Relaxed crystal structures

Y3ONS2 (C2/m), relaxed in r2SCAN:
{"group": "C2/m", "cell": {"a": 15.134, "b": 3.825, "c": 9.522, "beta": 99.54}, "sites": [["Y", "4i", 0.0524, 0, 0.2625], ["Y", "4i", 0.1967, 0, 0.672], ["Y", "4i", 0.3895, 0, 0.0555], ["O", "4i", 0.4599, 0, 0.8613], ["N", "4i", 0.0951, 0, 0.8055], ["S", "4i", 0.2152, 0, 0.1519], ["S", "4i", 0.3648, 0, 0.5302]]}

KAs4O6(N3) (P6/mmm), relaxed in r2SCAN:
{"group": "P6/mmm", "cell": {"a": 5.237, "c": 9.551}, "sites": [["K", "1a", 0, 0, 0], ["As", "4h", "1/3", "2/3", 0.2714], ["O", "6i", 0.5, 0, 0.1698], ["N", "1b", 0, 0, 0.5], ["N", "2e", 0, 0, 0.3767]]}
